Relaxed structures: Fm-3m AgBr(100) on P-3m1 Nd2O2S(0001)

5 cells of AgBr(100) on 6 of Nd2O2S(0001), with [011] along [11-20]; the film is strained by +1.3% and −2.5% in the plane and +0.8% along its normal. The learned potential PET-MAD placed the film on the substrate, for up to three pairs of terminations. DFT then relaxed up to 6 Å on each side of the interface, with the rest of the substrate held and the rest of the film rigid, and the same atoms of each slab alone.

The interface (40 Ag, 40 Br, 36 Nd, 36 O and 18 S atoms), relaxed in r2SCAN+rVV10:
170
Lattice="3.9576 0 0 0 20.5642 0 0 0 56" pbc="T T F"
O 3.953 2.282 6.936
O 1.974 5.71 6.936
O 3.953 9.137 6.936
O 1.974 12.564 6.936
O 3.953 15.992 6.936
O 1.974 19.419 6.936
Nd 1.973 1.139 7.534
Nd 3.952 4.567 7.534
Nd 1.973 7.994 7.534
Nd 3.952 11.422 7.534
Nd 1.973 14.849 7.534
Nd 3.952 18.276 7.534
S 3.954 0.002 9.527
S 1.975 3.429 9.527
S 3.954 6.856 9.527
S 1.975 10.284 9.527
S 3.954 13.711 9.527
S 1.975 17.138 9.527
Nd 3.951 2.282 11.506
Nd 1.972 5.709 11.506
Nd 3.951 9.137 11.506
Nd 1.972 12.564 11.506
Nd 3.951 15.991 11.506
Nd 1.972 19.419 11.506
O 1.979 1.143 12.179
O 0 4.57 12.179
O 1.979 7.997 12.179
O 0 11.425 12.179
O 1.979 14.852 12.179
O 0 18.279 12.179
O 0 2.285 13.936
O 1.979 5.712 13.936
O 0 9.14 13.936
O 1.979 12.567 13.936
O 0 15.994 13.936
O 1.979 19.422 13.936
Nd 1.979 1.143 14.552
Nd 0 4.57 14.552
Nd 1.979 7.997 14.552
Nd 0 11.425 14.552
Nd 1.979 14.852 14.552
Nd 0 18.279 14.552
S 0 0 16.462
S 1.979 3.427 16.462
S 0 6.855 16.462
S 1.979 10.282 16.462
S 0 13.71 16.462
S 1.979 17.137 16.462
Nd 0 2.285 18.371
Nd 1.979 5.712 18.371
Nd 0 9.14 18.371
Nd 1.979 12.567 18.371
Nd 0 15.994 18.371
Nd 1.979 19.422 18.371
O 1.979 1.143 18.987
O 0 4.57 18.987
O 1.979 7.997 18.987
O 0 11.425 18.987
O 1.979 14.852 18.987
O 0 18.279 18.987
O 0 2.285 20.744
O 1.979 5.712 20.744
O 0 9.14 20.744
O 1.979 12.567 20.744
O 0 15.994 20.744
O 1.979 19.422 20.744
Nd 3.956 11.434 21.349
Nd 1.98 1.134 21.373
Nd 3.957 4.568 21.367
Nd 1.98 8.001 21.354
Nd 1.98 14.854 21.361
Nd 0.002 18.272 21.371
S 1.967 10.267 23.228
S 0.002 13.7 23.223
S 0.005 0.006 23.321
S 1.975 3.431 23.318
S 0.004 6.864 23.291
S 1.99 17.137 23.271
Nd 3.913 9.212 25.133
Nd 1.998 12.557 25.137
Nd 2.016 5.754 25.227
Nd 3.945 15.92 25.195
Nd 2.038 19.348 25.234
Nd 3.913 2.312 25.25
O 0.038 11.44 25.663
O 1.939 14.787 25.686
O 0.069 4.609 25.774
O 1.91 8.099 25.818
O 0.1 18.19 25.78
O 1.893 1.113 25.86
Ag 1.185 0.805 28.099
Ag 1.51 8.672 28.084
Br 3.426 15.369 28.444
Ag 1.171 17.412 28.424
Br 3.284 2.793 28.492
Br 3.486 6.742 28.464
Br 2.457 11.139 28.473
Br 2.984 19.383 28.534
Ag 1.355 4.725 28.558
Ag 0.649 13.043 28.589
Br 1.109 9.008 31.317
Ag 3.122 11.057 31.341
Br 1.155 0.812 31.356
Ag 3.172 2.817 31.426
Br 1.255 4.897 31.412
Ag 3.146 6.983 31.388
Br 1.143 13.164 31.427
Ag 3.132 15.231 31.377
Br 1.191 17.274 31.395
Ag 3.157 19.343 31.421
Ag 1.173 0.798 34.278
Br 3.151 2.854 34.278
Ag 1.173 4.911 34.278
Br 3.151 6.967 34.278
Ag 1.173 9.024 34.278
Br 3.151 11.08 34.278
Ag 1.173 13.137 34.278
Br 3.151 15.193 34.278
Ag 1.173 17.249 34.278
Br 3.151 19.306 34.278
Br 1.173 0.798 37.17
Ag 3.151 2.854 37.17
Br 1.173 4.911 37.17
Ag 3.151 6.967 37.17
Br 1.173 9.024 37.17
Ag 3.151 11.08 37.17
Br 1.173 13.137 37.17
Ag 3.151 15.193 37.17
Br 1.173 17.249 37.17
Ag 3.151 19.306 37.17
Ag 1.173 0.798 40.062
Br 3.151 2.854 40.062
Ag 1.173 4.911 40.062
Br 3.151 6.967 40.062
Ag 1.173 9.024 40.062
Br 3.151 11.08 40.062
Ag 1.173 13.137 40.062
Br 3.151 15.193 40.062
Ag 1.173 17.249 40.062
Br 3.151 19.306 40.062
Br 1.173 0.798 42.954
Ag 3.151 2.854 42.954
Br 1.173 4.911 42.954
Ag 3.151 6.967 42.954
Br 1.173 9.024 42.954
Ag 3.151 11.08 42.954
Br 1.173 13.137 42.954
Ag 3.151 15.193 42.954
Br 1.173 17.249 42.954
Ag 3.151 19.306 42.954
Br 3.159 2.865 45.783
Br 3.159 6.978 45.783
Br 3.159 11.09 45.783
Br 3.159 15.203 45.783
Br 3.159 19.316 45.783
Ag 1.18 0.806 46.003
Ag 1.18 4.918 46.003
Ag 1.18 9.031 46.003
Ag 1.18 13.144 46.003
Ag 1.18 17.257 46.003
Ag 3.152 2.872 48.564
Ag 3.152 6.985 48.564
Ag 3.152 11.098 48.564
Ag 3.152 15.211 48.564
Ag 3.152 19.323 48.564
Br 1.172 0.817 48.881
Br 1.172 4.93 48.881
Br 1.172 9.043 48.881
Br 1.172 13.156 48.881
Br 1.172 17.269 48.881

The strained slab of Fm-3m AgBr(100) alone (40 Ag and 40 Br atoms), relaxed in r2SCAN+rVV10:
80
Lattice="3.9576 0 0 0 20.5642 0 0 0 34.56" pbc="T T F"
Br 3.154 2.227 7.046
Br 3.351 6.293 7.025
Br 2.717 10.446 7.016
Br 3.471 14.609 7.013
Br 2.812 18.735 7.028
Ag 0.924 0.064 7.476
Ag 1.189 4.128 7.493
Ag 1.289 8.159 7.519
Ag 0.836 12.293 7.503
Ag 1.377 16.471 7.48
Ag 3.155 2.854 9.897
Ag 3.098 6.972 9.875
Ag 3.132 11.087 9.864
Ag 3.107 15.201 9.854
Ag 3.127 19.308 9.866
Br 1.234 13.122 10.144
Br 1.164 0.785 10.152
Br 1.208 4.903 10.15
Br 1.04 9.013 10.152
Br 1.073 17.234 10.152
Ag 1.148 0.755 12.978
Br 3.127 2.812 12.978
Ag 1.148 4.868 12.978
Br 3.127 6.925 12.978
Ag 1.148 8.981 12.978
Br 3.127 11.038 12.978
Ag 1.148 13.094 12.978
Br 3.127 15.15 12.978
Ag 1.148 17.207 12.978
Br 3.127 19.263 12.978
Br 1.148 0.755 15.87
Ag 3.127 2.812 15.87
Br 1.148 4.868 15.87
Ag 3.127 6.925 15.87
Br 1.148 8.981 15.87
Ag 3.127 11.038 15.87
Br 1.148 13.094 15.87
Ag 3.127 15.15 15.87
Br 1.148 17.207 15.87
Ag 3.127 19.263 15.87
Ag 1.148 0.755 18.762
Br 3.127 2.812 18.762
Ag 1.148 4.868 18.762
Br 3.127 6.925 18.762
Ag 1.148 8.981 18.762
Br 3.127 11.038 18.762
Ag 1.148 13.094 18.762
Br 3.127 15.15 18.762
Ag 1.148 17.207 18.762
Br 3.127 19.263 18.762
Br 1.148 0.755 21.654
Ag 3.127 2.812 21.654
Br 1.148 4.868 21.654
Ag 3.127 6.925 21.654
Br 1.148 8.981 21.654
Ag 3.127 11.038 21.654
Br 1.148 13.094 21.654
Ag 3.127 15.15 21.654
Br 1.148 17.207 21.654
Ag 3.127 19.263 21.654
Br 3.134 2.822 24.484
Br 3.134 6.935 24.484
Br 3.134 11.048 24.484
Br 3.134 15.161 24.484
Br 3.134 19.274 24.484
Ag 1.155 0.763 24.703
Ag 1.155 4.876 24.703
Ag 1.155 8.989 24.703
Ag 1.155 13.102 24.703
Ag 1.155 17.215 24.703
Ag 3.128 2.83 27.264
Ag 3.128 6.942 27.264
Ag 3.128 11.055 27.264
Ag 3.128 15.168 27.264
Ag 3.128 19.281 27.264
Br 1.147 0.775 27.581
Br 1.147 4.888 27.581
Br 1.147 9 27.581
Br 1.147 13.113 27.581
Br 1.147 17.226 27.581
